Relaxed structures from a DFT study of N on O's site in HfZrO4 (P21)

They can include metastable forms and reference structures, such as a clean host or a free molecule. Learned potentials proposed many of the starting structures, and made any amorphous part.

A periodic cell (Hf16NO63Zr16, net moment 1 μB), relaxed in HSE06:
96
Lattice="-0.0046 0 10.5321 10.0993 0 5.2652 -0.0023 10.1551 5.266" pbc="T T T"
N 2.194 0.726 1.917
Zr 1.178 2.591 2.462
O 2.867 3.29 3.362
O 0.205 1.274 3.834
O 0.179 6.348 3.849
O 5.263 1.282 3.876
O 0.169 3.825 4.068
O 2.879 0.723 4.567
O 7.915 0.726 4.557
O 2.862 5.812 4.558
Hf 3.873 2.542 5.098
Hf 1.183 0.002 5.431
Hf 1.177 5.082 5.437
Hf 6.237 0.002 5.453
O 2.161 8.301 5.942
O 2.188 3.271 5.978
O 7.233 3.268 5.97
O 4.858 1.275 6.484
O 9.879 1.281 6.47
O 4.861 6.345 6.469
O 4.868 3.809 6.68
O 2.17 0.716 7.201
O 7.214 0.718 7.202
O 2.168 5.787 7.196
O 7.22 5.793 7.186
Zr 1.18 2.546 7.733
Zr 6.227 2.544 7.736
Zr 1.195 7.629 7.722
Zr 6.237 7.606 7.731
Zr 3.868 0.003 8.069
Zr 8.926 0.013 8.058
Zr 3.864 5.079 8.064
Zr 8.913 5.087 8.064
Zr 3.943 10.146 8.097
O 2.877 3.251 8.612
O 7.925 3.258 8.604
O 2.889 8.328 8.604
O 7.921 8.332 8.602
O 0.169 1.272 9.109
O 5.223 1.273 9.127
O 5.226 6.344 9.114
O 0.181 6.356 9.114
O 0.187 3.814 9.322
O 5.235 3.811 9.326
O 0.191 8.896 9.316
O 5.256 8.875 9.346
O 7.916 0.736 9.824
O 2.859 5.808 9.826
O 7.901 5.817 9.82
O 2.849 0.735 9.859
Hf 3.871 2.541 10.368
Hf 8.922 2.541 10.361
Hf 3.87 7.61 10.365
Hf 8.918 7.612 10.358
Hf 1.166 5.089 10.695
Hf 6.221 5.079 10.702
O 2.189 3.283 11.245
O 7.241 3.276 11.238
O 2.188 8.349 11.236
O 7.244 8.351 11.245
O 9.915 1.276 11.73
O 4.862 6.352 11.737
O 9.907 6.351 11.738
O 4.853 1.268 11.754
O 4.867 3.811 11.948
O 9.918 3.813 11.949
O 9.919 8.895 11.941
O 4.868 8.891 11.957
O 7.215 0.724 12.454
O 2.164 5.8 12.454
O 7.22 5.797 12.455
Zr 6.232 2.553 13
Zr 1.175 7.624 12.996
Zr 6.232 7.622 13.004
Zr 8.909 0.001 13.321
Zr 3.86 5.087 13.334
Zr 8.918 5.088 13.327
O 7.922 3.263 13.871
O 2.872 8.339 13.869
O 7.925 8.342 13.873
O 5.225 6.353 14.381
O 5.232 3.816 14.588
O 0.165 8.879 14.569
O 5.231 8.892 14.594
O 7.907 5.815 15.088
Hf 8.914 2.542 15.624
Hf 3.863 7.614 15.629
Hf 8.925 7.624 15.619
Hf 1.137 10.151 15.946
Hf 6.222 5.076 15.962
Hf 6.226 10.152 15.965
O 7.242 8.354 16.503
O 9.906 6.362 17.003
O 9.903 3.831 17.198
O 4.877 8.879 17.215
O 9.918 8.895 17.202

A periodic cell (Hf16NO63Zr16, charge -1), relaxed in HSE06:
96
Lattice="-0.0046 0 10.5321 10.0993 0 5.2652 -0.0023 10.1551 5.266" pbc="T T T"
N 2.168 0.73 1.905
Zr 1.233 2.487 2.441
Zr 3.815 0.022 2.766
O 2.877 3.291 3.361
O 5.224 1.283 3.85
O 0.181 6.354 3.847
O 0.162 1.286 3.871
O 0.162 3.829 4.084
O 7.897 0.743 4.549
O 2.867 0.739 4.594
O 2.867 5.809 4.566
Hf 3.871 2.543 5.093
Hf 1.172 0.016 5.427
Hf 6.218 0.001 5.423
Hf 1.177 5.08 5.433
O 2.167 8.304 5.945
O 2.187 3.276 5.98
O 7.232 3.273 5.974
O 4.857 1.276 6.473
O 9.843 1.276 6.473
O 4.86 6.35 6.473
O 4.869 3.813 6.689
O 2.155 0.716 7.193
O 7.203 0.707 7.195
O 2.163 5.789 7.202
O 7.222 5.795 7.196
Zr 1.181 2.546 7.741
Zr 6.226 2.537 7.739
Zr 1.186 7.639 7.723
Zr 6.221 7.628 7.738
Zr 3.861 0.008 8.055
Zr 8.921 0.019 8.055
Zr 3.854 5.078 8.072
Zr 8.924 5.071 8.065
O 2.876 3.253 8.606
O 7.915 3.257 8.607
O 2.89 8.303 8.601
O 7.922 8.338 8.603
O 0.171 1.29 9.128
O 5.227 1.268 9.107
O 5.227 6.338 9.113
O 0.175 6.366 9.114
O 0.186 3.828 9.323
O 5.223 3.801 9.341
O 0.186 8.9 9.313
O 5.255 8.869 9.333
O 2.86 0.735 9.784
O 7.905 0.738 9.819
O 2.858 5.813 9.829
O 7.906 5.814 9.826
Hf 3.856 2.517 10.378
Hf 8.925 2.546 10.363
Hf 3.871 7.62 10.359
Hf 8.925 7.622 10.354
Hf 1.193 0.019 10.747
Hf 1.17 5.093 10.71
Hf 6.225 5.071 10.702
O 2.201 3.328 11.227
O 7.242 3.281 11.242
O 2.181 8.359 11.231
O 7.24 8.351 11.237
O 4.904 1.28 11.716
O 9.906 1.283 11.748
O 4.864 6.351 11.734
O 9.908 6.351 11.736
O 4.865 8.889 11.939
O 9.902 8.885 11.934
O 4.871 3.81 11.964
O 9.921 3.816 11.959
O 7.231 0.715 12.454
O 2.17 5.821 12.46
O 7.22 5.802 12.459
Zr 6.232 2.536 13.004
Zr 1.174 7.64 13.001
Zr 6.232 7.629 12.991
Zr 8.921 0.011 13.339
Zr 3.858 5.086 13.333
Zr 8.917 5.092 13.327
O 7.924 3.268 13.871
O 2.881 8.331 13.862
O 7.923 8.338 13.873
O 5.227 6.356 14.382
O 5.239 3.82 14.598
O 0.175 8.889 14.57
O 5.236 8.892 14.579
O 7.91 5.814 15.095
Hf 8.918 2.553 15.63
Hf 3.871 7.619 15.624
Hf 8.92 7.627 15.623
Hf 6.226 5.08 15.974
Hf 6.228 10.152 15.962
O 7.231 8.343 16.503
O 9.904 6.364 17.009
O 9.914 3.817 17.201
O 4.858 8.887 17.197
O 9.909 8.901 17.199

A periodic cell (Hf16NO63Zr16, charge +5), relaxed in DD-RSH-CAM:
96
Lattice="-0.0046 0 10.5321 10.0993 0 5.2652 -0.0023 10.1551 5.266" pbc="T T T"
O 0.109 1.305 1.217
Zr 1.093 2.719 2.566
Zr 4.29 0.171 2.975
O 2.845 3.286 3.392
O 0.213 1.267 3.811
O 0.157 6.361 3.825
O 5.448 1.371 4.008
O 0.155 3.831 4.074
O 2.873 0.768 4.311
O 8.035 0.659 4.629
Hf 3.892 2.576 5.173
Hf 1.199 0.01 5.431
Hf 1.174 5.088 5.418
Hf 6.326 0.009 5.553
O 7.243 3.29 6.028
O 2.221 3.357 6.006
O 2.269 8.566 6.104
O 4.861 6.341 6.447
O 4.886 1.256 6.513
O 4.858 3.805 6.724
O 2.241 0.806 7.129
O 2.138 5.934 7.127
N 2.755 9.158 7.079
O 7.332 0.796 7.196
O 7.232 5.849 7.162
Zr 1.178 2.579 7.709
Zr 6.243 7.566 7.723
Zr 6.221 2.559 7.781
Zr 0.814 7.384 7.771
Zr 3.819 5.109 8.059
Zr 8.876 5.109 8.069
O 2.667 8.563 8.143
O 7.856 8.386 8.603
O 7.883 3.321 8.664
O 2.789 3.387 8.694
O 0.118 1.279 9.008
O 0.022 6.242 9.124
O 5.15 6.383 9.105
O 5.176 1.279 9.167
O 5.191 3.841 9.329
O 0.236 8.834 9.317
O 0.142 3.763 9.379
O 5.144 8.912 9.393
O 2.727 6.029 9.727
O 7.912 0.74 9.819
O 7.851 5.882 9.779
O 2.772 0.799 9.93
Hf 8.866 7.626 10.296
Hf 0.979 0.086 10.388
Hf 8.906 2.525 10.368
Hf 3.839 2.585 10.376
Hf 3.949 7.543 10.53
Hf 6.229 0.024 10.696
Hf 1.175 5.05 10.689
Hf 6.24 5.059 10.677
O 2.277 8.446 11.21
O 7.275 3.314 11.294
O 7.249 8.35 11.276
O 2.201 3.31 11.354
O 9.928 1.272 11.699
O 4.904 6.332 11.749
O 9.823 6.33 11.709
O 4.802 1.323 11.843
O 4.868 3.833 11.936
O 9.976 8.9 11.862
O 9.929 3.814 11.963
O 4.923 8.874 12.037
O 2.226 5.867 12.387
O 7.153 0.77 12.471
O 7.199 5.767 12.453
Zr 6.233 2.637 12.985
Zr 1.185 7.603 12.958
Zr 6.314 7.596 13.024
Zr 3.828 5.039 13.319
Zr 8.797 4.96 13.35
Zr 8.961 10.135 13.344
Zr 3.874 10.153 13.338
O 8.007 8.342 13.858
O 7.883 3.237 13.969
O 2.805 8.425 13.984
O 5.194 6.347 14.342
O 0.136 8.862 14.497
O 5.179 3.838 14.609
O 5.285 8.882 14.592
O 2.809 5.886 15.039
O 7.809 5.859 15.072
Hf 4.023 7.518 15.489
Hf 8.895 2.522 15.683
Hf 8.876 7.603 15.669
Hf 6.227 5.032 15.988
O 7.243 8.416 16.522
O 9.944 6.354 16.975
O 9.953 8.897 17.181
O 9.883 3.84 17.251
O 4.888 8.893 17.252
Zr 8.843 10.149 18.505

A periodic cell (Hf16NO63Zr16, charge +4, net moment 1 μB), relaxed in DD-RSH-CAM:
96
Lattice="-0.0046 0 10.5321 10.0993 0 5.2652 -0.0023 10.1551 5.266" pbc="T T T"
O 0.002 1.26 1.159
Zr 0.859 2.672 2.364
N 2.642 1.438 3.261
O 2.822 2.728 3.394
O 0.136 1.268 3.798
O 0.163 6.345 3.841
O 5.227 1.26 3.923
O 0.208 3.832 3.99
O 7.922 0.701 4.531
O 2.761 0.861 4.459
Hf 4.011 2.608 5.324
Hf 1.188 5.097 5.433
Hf 6.266 0.004 5.475
O 7.163 3.21 5.931
O 2.264 3.358 5.984
O 2.306 8.592 6.078
O 4.897 6.298 6.41
O 4.888 1.249 6.526
O 4.91 3.801 6.754
O 2.219 0.78 7.087
O 7.258 5.783 7.108
O 2.25 5.946 7.096
O 7.293 0.767 7.165
Zr 1.173 2.532 7.716
Zr 6.312 7.508 7.703
Zr 1.189 7.632 7.726
Zr 6.272 2.525 7.796
Zr 4.165 9.956 8.037
Zr 3.853 5.094 8.064
Zr 8.899 5.135 8.067
O 7.943 3.304 8.608
O 7.919 8.306 8.598
O 2.862 8.474 8.649
O 2.798 3.34 8.658
O 0.118 1.238 9.013
O 5.18 1.262 9.126
O 0.172 6.327 9.061
O 5.197 6.342 9.085
O 0.143 3.78 9.29
O 5.203 3.802 9.348
O 0.167 8.868 9.322
O 5.284 8.87 9.332
O 2.765 0.802 9.838
O 7.871 0.777 9.793
O 7.86 5.834 9.773
O 2.81 5.881 9.778
Hf 3.829 2.536 10.351
Hf 8.892 2.536 10.355
Hf 3.855 7.609 10.358
Hf 8.888 7.584 10.366
Hf 1.161 5.065 10.629
Hf 6.223 5.046 10.686
Hf 1.044 10.078 10.774
O 7.221 3.27 11.251
O 2.218 8.395 11.268
O 7.261 8.386 11.26
O 2.14 3.241 11.352
O 9.865 1.249 11.708
O 4.857 6.345 11.719
O 9.935 6.356 11.719
O 4.779 1.211 11.75
O 9.942 3.799 11.904
O 9.953 8.893 11.922
O 4.829 3.79 11.975
O 4.877 8.888 11.963
O 2.184 5.766 12.415
O 7.234 5.833 12.406
O 7.144 0.725 12.452
Zr 6.185 2.52 12.994
Zr 1.19 7.563 12.979
Zr 6.251 7.63 12.986
Zr 3.94 5.201 13.248
Zr 8.908 5.074 13.281
Zr 3.844 10.129 13.347
Zr 8.901 10.108 13.328
O 7.841 3.288 13.877
O 2.794 8.381 13.936
O 7.898 8.376 13.886
O 5.225 6.378 14.333
O 0.128 8.839 14.542
O 5.069 3.848 14.597
O 5.176 8.882 14.614
O 2.836 5.803 14.995
O 7.891 5.819 15.029
Hf 8.846 2.517 15.541
Hf 3.852 7.579 15.635
Hf 8.908 7.564 15.601
Hf 1.083 10.059 15.76
Hf 6.247 5.045 15.917
Hf 6.234 10.131 15.926
O 7.303 8.382 16.507
O 9.953 6.345 16.966
O 9.742 3.85 17.11
O 4.977 8.789 17.206
O 9.934 8.868 17.214
Zr 8.832 10.12 18.543

A periodic cell (Hf16NO63Zr16, charge +3), relaxed in DD-RSH-CAM:
96
Lattice="-0.0046 0 10.5321 10.0993 0 5.2652 -0.0023 10.1551 5.266" pbc="T T T"
O 0.021 1.258 1.18
Zr 0.936 2.655 2.465
N 2.689 1.474 3.072
O 2.855 2.849 3.346
O 0.109 1.269 3.823
O 0.157 6.343 3.831
O 5.271 1.263 3.923
O 0.18 3.832 4.027
O 2.724 0.857 4.362
O 7.947 0.696 4.555
Hf 3.974 2.578 5.259
Hf 1.18 5.093 5.438
O 7.191 3.23 5.948
O 2.247 3.346 5.974
O 2.274 8.549 6.056
O 4.886 6.306 6.417
O 4.877 1.243 6.496
O 4.891 3.79 6.728
O 2.227 0.78 7.077
O 7.244 5.792 7.125
O 2.234 5.919 7.112
O 7.286 0.768 7.166
Zr 1.175 2.535 7.711
Zr 6.284 7.536 7.706
Zr 1.189 7.629 7.731
Zr 6.253 2.526 7.777
Zr 3.851 5.082 8.06
Zr 8.89 5.119 8.055
Zr 4.128 10.028 8.069
O 2.811 3.319 8.644
O 7.919 3.3 8.616
O 7.906 8.319 8.604
O 2.862 8.443 8.634
O 0.138 1.238 9.024
O 5.172 1.257 9.104
O 0.161 6.33 9.066
O 5.194 6.343 9.086
O 0.153 3.78 9.3
O 5.201 3.801 9.344
O 0.166 8.872 9.319
O 5.264 8.877 9.354
O 7.859 0.773 9.799
O 7.862 5.83 9.783
O 2.811 5.864 9.782
O 2.776 0.783 9.861
Hf 3.828 2.534 10.364
Hf 8.881 2.53 10.362
Hf 3.849 7.606 10.352
Hf 8.884 7.579 10.362
Hf 1.164 5.046 10.652
Hf 6.218 5.052 10.686
Hf 1.065 10.106 10.741
Hf 6.268 10.153 10.735
O 2.156 3.257 11.326
O 7.228 3.284 11.259
O 2.216 8.402 11.259
O 7.255 8.371 11.263
O 4.832 1.226 11.733
O 9.879 1.255 11.711
O 4.85 6.338 11.722
O 9.928 6.352 11.718
O 9.937 3.801 11.924
O 9.939 8.888 11.925
O 4.848 3.794 11.969
O 4.881 8.882 11.977
O 2.181 5.771 12.425
O 7.229 5.824 12.416
O 7.175 0.732 12.453
Zr 6.206 2.529 12.995
Zr 1.181 7.571 12.973
Zr 6.243 7.619 12.995
Zr 8.905 5.07 13.297
Zr 3.926 5.16 13.255
Zr 3.845 10.126 13.338
Zr 8.901 10.115 13.326
O 7.865 3.277 13.891
O 2.793 8.376 13.927
O 7.894 8.377 13.889
O 5.209 6.363 14.333
O 0.128 8.84 14.544
O 5.111 3.836 14.601
O 5.176 8.873 14.617
O 2.833 5.789 15.007
O 7.882 5.824 15.039
Hf 8.882 2.516 15.582
Hf 3.847 7.583 15.635
Hf 8.907 7.573 15.606
Hf 1.079 10.066 15.781
Hf 6.24 5.046 15.93
Hf 6.223 10.129 15.933
O 7.286 8.375 16.51
O 9.944 6.345 16.967
O 9.778 3.839 17.136
O 4.949 8.814 17.213
O 9.931 8.876 17.207
Zr 8.847 10.126 18.55

A periodic cell (Hf16NO63Zr16, charge +2, net moment 1 μB), relaxed in DD-RSH-CAM:
96
Lattice="-0.0046 0 10.5321 10.0993 0 5.2652 -0.0023 10.1551 5.266" pbc="T T T"
O 0.041 1.271 1.202
Zr 1.094 2.701 2.559
N 2.375 0.938 2.895
O 2.811 3.388 3.44
O 0.149 6.346 3.814
O 0.095 1.31 3.861
O 5.196 1.257 3.869
O 0.133 3.843 4.071
O 2.651 0.782 4.227
O 7.92 0.725 4.557
Hf 3.921 2.619 5.128
Hf 1.196 5.083 5.429
O 2.22 3.319 6
O 7.236 3.266 5.967
O 2.301 8.562 6.071
O 4.848 1.257 6.432
O 4.889 6.308 6.425
O 4.87 3.789 6.674
O 2.213 0.781 7.06
O 7.248 5.787 7.132
O 2.217 5.878 7.135
O 7.284 0.78 7.159
Zr 1.176 2.539 7.727
Zr 6.236 2.538 7.737
Zr 6.306 7.513 7.72
Zr 1.205 7.622 7.728
Zr 4.138 9.958 8.027
Zr 3.854 5.075 8.052
Zr 8.897 5.096 8.058
O 2.822 3.304 8.64
O 7.885 3.301 8.628
O 2.917 8.323 8.618
O 7.91 8.331 8.608
O 0.139 1.24 9.052
O 5.183 1.259 9.076
O 0.17 6.334 9.062
O 5.204 6.325 9.081
O 0.159 3.785 9.336
O 5.203 3.798 9.329
O 0.182 8.888 9.312
O 5.27 8.853 9.37
O 2.78 0.795 9.849
O 7.868 0.761 9.801
O 2.831 5.823 9.799
O 7.854 5.842 9.783
Hf 3.842 2.536 10.366
Hf 8.877 2.535 10.366
Hf 3.85 7.577 10.371
Hf 8.883 7.578 10.369
Hf 1.17 5.053 10.671
Hf 6.208 5.053 10.692
Hf 6.246 10.151 10.734
Hf 1.044 10.113 10.763
O 2.193 3.277 11.329
O 7.225 3.281 11.27
O 2.212 8.412 11.251
O 7.255 8.38 11.265
O 4.821 1.203 11.714
O 9.855 1.259 11.742
O 4.877 6.334 11.713
O 9.948 6.351 11.701
O 9.946 8.888 11.932
O 4.861 3.785 11.968
O 9.938 3.802 11.952
O 4.882 8.887 11.982
O 2.186 5.835 12.414
O 7.253 5.825 12.415
O 7.166 0.713 12.458
Zr 6.216 2.526 13
Zr 1.182 7.582 12.982
Zr 6.238 7.601 12.995
Zr 3.85 5.084 13.312
Zr 8.908 5.058 13.306
Zr 3.847 10.146 13.32
Zr 8.923 10.147 13.319
O 7.893 3.263 13.893
O 2.788 8.421 13.922
O 7.9 8.388 13.876
O 5.196 6.347 14.346
O 5.212 3.814 14.593
O 0.126 8.855 14.572
O 5.192 8.879 14.598
O 7.885 5.837 15.039
O 2.806 5.908 15.047
Hf 8.918 2.514 15.627
Hf 3.866 7.602 15.626
Hf 8.914 7.581 15.588
Hf 1.096 10.077 15.814
Hf 6.24 5.058 15.93
Hf 6.238 10.119 15.925
O 7.302 8.363 16.504
O 9.934 6.352 16.96
O 9.857 3.834 17.202
O 4.987 8.786 17.199
O 9.931 8.889 17.214
Zr 8.844 10.142 18.575

A periodic cell (Hf16NO63Zr16, charge +1), relaxed in DD-RSH-CAM:
96
Lattice="-0.0046 0 10.5321 10.0993 0 5.2652 -0.0023 10.1551 5.266" pbc="T T T"
Zr 1.194 2.562 2.435
O 2.827 3.338 3.382
O 0.177 1.261 3.808
O 5.249 1.259 3.822
O 0.154 6.319 3.803
O 0.149 3.809 4.08
O 2.802 0.79 4.434
O 7.929 0.741 4.544
Hf 3.869 2.534 5.074
Hf 1.181 5.062 5.42
O 2.23 3.299 6.011
O 7.253 3.276 5.995
O 2.138 8.297 5.974
O 4.88 1.235 6.392
O 4.864 6.33 6.432
O 9.856 1.256 6.485
O 4.883 3.778 6.704
O 7.185 0.706 7.196
O 2.233 0.765 7.242
O 2.188 5.792 7.178
O 7.24 5.815 7.153
Zr 1.198 2.546 7.743
Zr 6.216 2.505 7.741
Zr 1.204 7.588 7.735
Zr 6.231 7.584 7.714
Zr 3.853 5.041 8.049
Zr 8.905 5.051 8.04
Zr 8.889 0.007 8.086
Zr 3.938 10.137 8.064
O 7.895 3.264 8.606
O 2.852 8.383 8.612
O 7.873 8.351 8.606
O 2.853 3.246 8.696
O 0.208 1.225 9.116
O 5.001 1.259 9.083
O 0.148 6.345 9.086
O 5.197 6.327 9.069
O 0.18 3.803 9.344
O 5.249 3.805 9.345
O 5.233 8.864 9.326
O 0.163 8.892 9.361
O 7.848 0.791 9.786
O 7.877 5.813 9.775
O 2.824 5.856 9.777
Hf 8.873 7.539 10.343
Hf 3.865 7.585 10.335
Hf 8.923 2.536 10.36
Hf 3.915 2.633 10.472
O 2.708 0.896 10.67
Hf 1.175 5.098 10.69
Hf 6.238 5.07 10.692
Hf 1.184 10.148 10.69
Hf 6.27 10.13 10.666
O 7.259 8.348 11.245
O 7.279 3.314 11.264
O 2.251 3.449 11.323
O 2.264 8.437 11.281
O 4.997 1.302 11.712
O 9.953 1.266 11.709
O 4.887 6.338 11.698
O 9.926 6.328 11.706
O 4.917 8.85 11.929
O 4.9 3.814 11.971
O 9.945 3.8 11.965
O 9.897 8.867 11.998
N 2.366 0.843 12.133
O 7.281 0.735 12.434
O 7.26 5.822 12.425
O 2.213 5.916 12.419
Zr 6.27 2.527 12.999
Zr 1.178 7.62 13.007
Zr 6.264 7.579 13.003
Zr 3.936 10.071 13.175
Zr 3.838 5.087 13.32
Zr 8.926 5.063 13.316
O 7.928 3.272 13.894
O 7.899 8.366 13.899
O 2.794 8.503 13.95
O 5.187 6.347 14.341
O 5.213 3.803 14.6
O 0.094 8.818 14.591
O 5.215 8.884 14.57
O 2.815 5.871 15.046
O 7.873 5.83 15.056
Hf 8.912 2.537 15.625
Hf 3.841 7.615 15.624
Hf 8.909 7.597 15.624
Hf 6.229 10.125 15.95
Hf 6.222 5.056 15.957
Hf 0.952 10.039 15.987
O 7.254 8.376 16.515
O 9.923 6.351 16.98
O 9.94 3.804 17.217
O 4.871 8.879 17.199
O 9.951 8.882 17.227
Zr 8.91 10.13 18.572

A periodic cell (Hf16NO63Zr16, net moment 1 μB), relaxed in DD-RSH-CAM:
96
Lattice="-0.0046 0 10.5321 10.0993 0 5.2652 -0.0023 10.1551 5.266" pbc="T T T"
N 2.215 0.744 1.906
Zr 1.177 2.582 2.468
O 2.843 3.313 3.379
O 0.186 1.268 3.813
O 0.161 6.34 3.825
O 5.248 1.273 3.855
O 0.15 3.818 4.088
O 7.897 0.745 4.54
O 2.843 5.832 4.541
O 2.863 0.742 4.553
Hf 3.867 2.527 5.101
Hf 1.183 5.068 5.436
O 2.207 3.29 5.996
O 7.252 3.287 5.986
O 2.178 8.319 5.957
O 9.896 1.272 6.448
O 4.879 6.337 6.448
O 4.877 1.267 6.464
O 4.885 3.802 6.703
O 2.192 0.739 7.186
O 7.236 0.742 7.186
O 2.19 5.81 7.18
O 7.242 5.815 7.169
Zr 1.185 2.532 7.736
Zr 6.232 2.531 7.738
Zr 1.2 7.616 7.724
Zr 6.243 7.59 7.733
Zr 8.923 0.001 8.054
Zr 3.86 5.065 8.06
Zr 8.907 5.075 8.061
Zr 3.945 10.131 8.098
O 2.855 3.275 8.628
O 7.903 3.282 8.62
O 2.869 8.351 8.619
O 7.899 8.355 8.617
O 0.152 1.262 9.087
O 5.206 1.267 9.105
O 0.164 6.348 9.091
O 5.209 6.336 9.091
O 0.169 3.805 9.342
O 5.217 3.803 9.346
O 0.174 8.89 9.336
O 5.239 8.867 9.369
O 2.831 0.756 9.842
O 7.897 0.755 9.806
O 2.841 5.827 9.808
O 7.881 5.837 9.803
Hf 3.865 2.529 10.37
Hf 8.915 2.527 10.364
Hf 3.863 7.596 10.367
Hf 8.912 7.597 10.36
Hf 1.171 5.076 10.692
Hf 6.226 5.065 10.7
Hf 1.187 10.144 10.695
Hf 6.242 10.145 10.719
O 2.207 3.301 11.264
O 7.259 3.295 11.255
O 2.207 8.369 11.253
O 7.263 8.37 11.262
O 4.87 1.259 11.735
O 9.934 1.269 11.71
O 4.88 6.344 11.717
O 9.926 6.343 11.717
O 4.884 3.803 11.97
O 9.936 3.805 11.972
O 4.887 8.883 11.981
O 9.937 8.888 11.962
O 7.238 0.747 12.438
O 2.187 5.824 12.438
O 7.243 5.821 12.439
Zr 6.236 2.539 13.003
Zr 1.179 7.61 12.998
Zr 6.237 7.609 13.007
Zr 3.854 5.073 13.331
Zr 8.914 5.074 13.324
Zr 3.862 10.145 13.333
O 7.899 3.287 13.887
O 2.849 8.363 13.884
O 7.903 8.366 13.888
O 5.207 6.345 14.357
O 5.212 3.807 14.608
O 0.146 8.869 14.588
O 5.213 8.885 14.615
O 7.888 5.835 15.07
Hf 8.908 2.527 15.625
Hf 3.857 7.601 15.63
Hf 8.92 7.612 15.62
Hf 1.143 10.137 15.941
Hf 6.227 5.063 15.959
Hf 6.232 10.139 15.964
O 7.262 8.374 16.52
O 9.925 6.355 16.981
O 9.919 3.826 17.22
O 4.897 8.87 17.239
O 9.936 8.888 17.224
Zr 8.901 10.141 18.584

A periodic cell (Hf16NO63Zr16, charge -1), relaxed in DD-RSH-CAM:
96
Lattice="-0.0046 0 10.5321 10.0993 0 5.2652 -0.0023 10.1551 5.266" pbc="T T T"
N 2.199 0.754 1.883
Zr 1.235 2.478 2.442
Zr 3.821 0.008 2.767
O 2.852 3.314 3.38
O 0.145 1.279 3.847
O 5.21 1.277 3.829
O 0.163 6.347 3.823
O 0.138 3.827 4.109
O 7.878 0.763 4.533
O 2.847 5.831 4.549
O 2.847 0.759 4.576
Hf 3.866 2.529 5.094
Hf 1.175 0.003 5.426
Hf 1.182 5.066 5.433
O 2.206 3.296 5.998
O 7.251 3.292 5.992
O 2.185 8.324 5.963
O 4.875 1.268 6.451
O 9.864 1.265 6.453
O 4.879 6.342 6.452
O 4.886 3.804 6.713
O 2.179 0.74 7.175
O 7.226 0.732 7.179
O 2.187 5.811 7.186
O 7.245 5.819 7.18
Zr 1.184 2.531 7.743
Zr 6.228 2.523 7.741
Zr 1.19 7.62 7.725
Zr 6.225 7.613 7.74
Zr 8.918 0.007 8.052
Zr 3.851 5.062 8.071
Zr 8.919 5.058 8.063
O 2.852 3.276 8.624
O 7.89 3.283 8.623
O 2.866 8.329 8.617
O 7.899 8.361 8.619
O 0.152 1.283 9.102
O 5.209 1.26 9.083
O 5.208 6.33 9.089
O 0.156 6.357 9.091
O 0.167 3.82 9.344
O 0.168 8.893 9.332
O 5.202 3.792 9.365
O 5.24 8.857 9.357
O 2.84 0.754 9.762
O 7.885 0.758 9.8
O 2.838 5.832 9.811
O 7.885 5.835 9.809
Hf 3.847 2.5 10.383
Hf 8.919 2.531 10.364
Hf 3.866 7.605 10.36
Hf 8.921 7.609 10.357
Hf 1.197 0.007 10.74
Hf 1.174 5.078 10.709
Hf 6.23 5.056 10.701
Hf 6.221 10.141 10.689
O 2.222 3.351 11.246
O 2.2 8.38 11.248
O 7.262 3.301 11.26
O 7.26 8.371 11.255
O 4.928 1.274 11.694
O 9.925 1.275 11.726
O 4.883 6.343 11.713
O 9.927 6.341 11.715
O 4.89 3.802 11.99
O 9.939 3.807 11.983
O 4.883 8.88 11.963
O 9.922 8.876 11.958
O 7.256 0.739 12.437
O 2.193 5.846 12.444
O 7.243 5.826 12.443
Zr 6.237 2.522 13.006
Zr 1.176 7.626 13.003
Zr 6.236 7.614 12.994
Zr 3.853 5.07 13.332
Zr 8.913 5.077 13.326
Zr 3.855 10.149 13.318
O 7.901 3.292 13.889
O 2.858 8.355 13.878
O 7.9 8.363 13.889
O 5.208 6.348 14.357
O 5.22 3.812 14.62
O 0.155 8.88 14.59
O 5.217 8.885 14.6
O 7.89 5.834 15.078
Hf 8.914 2.538 15.633
Hf 3.866 7.606 15.625
Hf 8.916 7.614 15.623
Hf 6.231 5.066 15.973
Hf 6.234 10.138 15.96
O 7.252 8.362 16.519
O 9.923 6.359 16.987
O 9.927 3.811 17.223
O 4.877 8.877 17.22
O 9.926 8.893 17.221
Zr 8.916 10.151 18.603
